Relaxed crystal structures

Tb6Ni2Sn (Immm), relaxed in r2SCAN:
{"group": "Immm", "cell": {"a": 9.288, "b": 9.788, "c": 10.123}, "sites": [["Tb", "8l", 0, 0.2948, 0.229], ["Tb", "8m", 0.1909, 0, 0.1742], ["Tb", "8n", 0.2949, 0.3193, 0], ["Ni", "4g", 0, 0.1439, 0], ["Ni", "4i", 0, 0, 0.3758], ["Sn", "2b", 0, 0.5, 0.5], ["Sn", "2d", 0.5, 0, 0.5]]}

Ni3SnTe2 (P63/mmc), relaxed in r2SCAN:
{"group": "P6_3/mmc", "cell": {"a": 3.971, "c": 15.64}, "sites": [["Ni", "2a", 0, 0, 0], ["Ni", "4e", 0, 0, 0.1669], ["Sn", "2d", "1/3", "2/3", 0.75], ["Te", "4f", "1/3", "2/3", 0.0893]]}

Ni9Sn2Te2 (I4mm), relaxed in r2SCAN:
{"group": "I4mm", "cell": {"a": 3.741, "c": 26.567}, "sites": [["Ni", "4b", 0, 0.5, 0], ["Sn", "2a", 0, 0, 0.0696], ["Sn", "2a", 0, 0, 0.9316], ["Ni", "2a", 0, 0, 0.5666], ["Ni", "2a", 0, 0, 0.4327], ["Ni", "4b", 0, 0.5, 0.137], ["Ni", "4b", 0, 0.5, 0.8637], ["Ni", "2a", 0, 0, 0.2093], ["Te", "2a", 0, 0, 0.7015], ["Te", "2a", 0, 0, 0.3032]]}

Ni4SnBi (I4/mmm), relaxed in r2SCAN:
{"group": "I4/mmm", "cell": {"a": 3.677, "c": 28.449}, "sites": [["Ni", "4c", 0, 0.5, 0], ["Sn", "4e", 0, 0, 0.0654], ["Ni", "4e", 0, 0, 0.5636], ["Ni", "8g", 0, 0.5, 0.1293], ["Bi", "4e", 0, 0, 0.6945]]}

Ni4PbSn (I4/mmm), relaxed in r2SCAN:
{"group": "I4/mmm", "cell": {"a": 3.65, "c": 28.208}, "sites": [["Ni", "4c", 0, 0.5, 0], ["Sn", "4e", 0, 0, 0.067], ["Ni", "4e", 0, 0, 0.5644], ["Ni", "8g", 0, 0.5, 0.1313], ["Pb", "4e", 0, 0, 0.7008]]}

Ni9Sn2Bi2 (I4mm), relaxed in r2SCAN:
{"group": "I4mm", "cell": {"a": 3.743, "c": 27.134}, "sites": [["Ni", "4b", 0, 0.5, 0], ["Sn", "2a", 0, 0, 0.0677], ["Sn", "2a", 0, 0, 0.9327], ["Ni", "2a", 0, 0, 0.5654], ["Ni", "2a", 0, 0, 0.4344], ["Ni", "4b", 0, 0.5, 0.1334], ["Ni", "4b", 0, 0.5, 0.8671], ["Ni", "2a", 0, 0, 0.2003], ["Bi", "2a", 0, 0, 0.7047], ["Bi", "2a", 0, 0, 0.301]]}

Ni12Sn3Te2 (I4mm), relaxed in r2SCAN:
{"group": "I4mm", "cell": {"a": 3.727, "c": 33.971}, "sites": [["Sn", "2a", 0, 0, 0], ["Ni", "2a", 0, 0, 0.4994], ["Ni", "4b", 0, 0.5, 0.0535], ["Ni", "4b", 0, 0.5, 0.9459], ["Sn", "2a", 0, 0, 0.1079], ["Sn", "2a", 0, 0, 0.8922], ["Ni", "2a", 0, 0, 0.6059], ["Ni", "2a", 0, 0, 0.3931], ["Ni", "4b", 0, 0.5, 0.161], ["Ni", "4b", 0, 0.5, 0.839], ["Ni", "2a", 0, 0, 0.2179], ["Te", "2a", 0, 0, 0.7117], ["Te", "2a", 0, 0, 0.2914]]}

Ni10Pd2Sn3Te2 (I4mm), relaxed in r2SCAN:
{"group": "I4mm", "cell": {"a": 3.783, "c": 34.571}, "sites": [["Sn", "2a", 0, 0, 0], ["Ni", "2a", 0, 0, 0.4996], ["Ni", "4b", 0, 0.5, 0.0518], ["Ni", "4b", 0, 0.5, 0.9478], ["Sn", "2a", 0, 0, 0.1042], ["Sn", "2a", 0, 0, 0.8957], ["Ni", "2a", 0, 0, 0.6021], ["Ni", "2a", 0, 0, 0.3969], ["Pd", "4b", 0, 0.5, 0.1618], ["Ni", "4b", 0, 0.5, 0.8444], ["Ni", "2a", 0, 0, 0.2267], ["Te", "2a", 0, 0, 0.7198], ["Te", "2a", 0, 0, 0.2985]]}

Ni12Sn3Sb2 (I4mm), relaxed in r2SCAN:
{"group": "I4mm", "cell": {"a": 3.69, "c": 34.407}, "sites": [["Sn", "2a", 0, 0, 0], ["Ni", "2a", 0, 0, 0.4996], ["Ni", "4b", 0, 0.5, 0.0536], ["Ni", "4b", 0, 0.5, 0.9462], ["Sn", "2a", 0, 0, 0.1082], ["Sn", "2a", 0, 0, 0.8922], ["Ni", "2a", 0, 0, 0.6056], ["Ni", "2a", 0, 0, 0.3937], ["Ni", "4b", 0, 0.5, 0.1612], ["Ni", "4b", 0, 0.5, 0.839], ["Ni", "2a", 0, 0, 0.218], ["Sb", "2a", 0, 0, 0.7123], ["Sb", "2a", 0, 0, 0.2906]]}

Ni13Sn3Te2 (I4/mmm), relaxed in r2SCAN:
{"group": "I4/mmm", "cell": {"a": 3.746, "c": 33.953}, "sites": [["Sn", "2a", 0, 0, 0], ["Ni", "2b", 0, 0, 0.5], ["Ni", "8g", 0, 0.5, 0.0536], ["Sn", "4e", 0, 0, 0.1074], ["Ni", "4e", 0, 0, 0.6059], ["Ni", "8g", 0, 0.5, 0.1603], ["Ni", "4e", 0, 0, 0.2134], ["Te", "4e", 0, 0, 0.7112]]}

Ni12Sn3Te2 (C2/m), relaxed in r2SCAN:
{"group": "C2/m", "cell": {"a": 34.348, "b": 3.723, "c": 7.436, "beta": 96.42}, "sites": [["Sn", "2a", 0, 0, 0], ["Sn", "2c", 0, 0, 0.5], ["Ni", "4i", 0.5, 0, 0.2501], ["Ni", "4i", 0.5536, 0, 0.0278], ["Ni", "4i", 0.5537, 0, 0.5277], ["Ni", "4i", 0.0537, 0, 0.278], ["Ni", "4i", 0.0536, 0, 0.7774], ["Sn", "4i", 0.1072, 0, 0.0546], ["Sn", "4i", 0.1076, 0, 0.5564], ["Ni", "4i", 0.6061, 0, 0.3049], ["Ni", "4i", 0.6063, 0, 0.805], ["Ni", "4i", 0.6601, 0, 0.0836], ["Ni", "4i", 0.6606, 0, 0.5818], ["Ni", "4i", 0.1598, 0, 0.3328], ["Ni", "4i", 0.1609, 0, 0.8329], ["Ni", "4i", 0.216, 0, 0.1152], ["Te", "4i", 0.7099, 0, 0.3593], ["Te", "4i", 0.7097, 0, 0.8564]]}

Ni12Sn3Te2 (I-4m2), relaxed in r2SCAN:
{"group": "I-4m2", "cell": {"a": 3.74, "c": 34.68}, "sites": [["Sn", "2a", 0, 0, 0], ["Ni", "2b", 0, 0, 0.5], ["Ni", "4f", 0, 0.5, 0.0525], ["Ni", "4f", 0, 0.5, 0.9475], ["Sn", "4e", 0, 0, 0.105], ["Ni", "4e", 0, 0, 0.6039], ["Ni", "4f", 0, 0.5, 0.156], ["Ni", "4f", 0, 0.5, 0.8429], ["Te", "4e", 0, 0, 0.7045], ["Ni", "2c", 0, 0.5, 0.25]]}

Ni12Sn3Te2 (Cmmm), relaxed in r2SCAN:
{"group": "Cmmm", "cell": {"a": 5.277, "b": 33.993, "c": 5.269}, "sites": [["Sn", "2a", 0, 0, 0], ["Sn", "2c", 0.5, 0, 0.5], ["Ni", "2b", 0.5, 0, 0], ["Ni", "2d", 0, 0, 0.5], ["Ni", "16r", 0.2508, 0.0538, 0.2508], ["Sn", "4i", 0, 0.1072, 0], ["Sn", "4j", 0, 0.6082, 0.5], ["Ni", "4i", 0, 0.6063, 0], ["Ni", "4j", 0, 0.1064, 0.5], ["Ni", "16r", 0.2468, 0.1608, 0.2509], ["Ni", "4i", 0, 0.2172, 0], ["Te", "4i", 0, 0.7088, 0], ["Te", "4j", 0, 0.2109, 0.5]]}
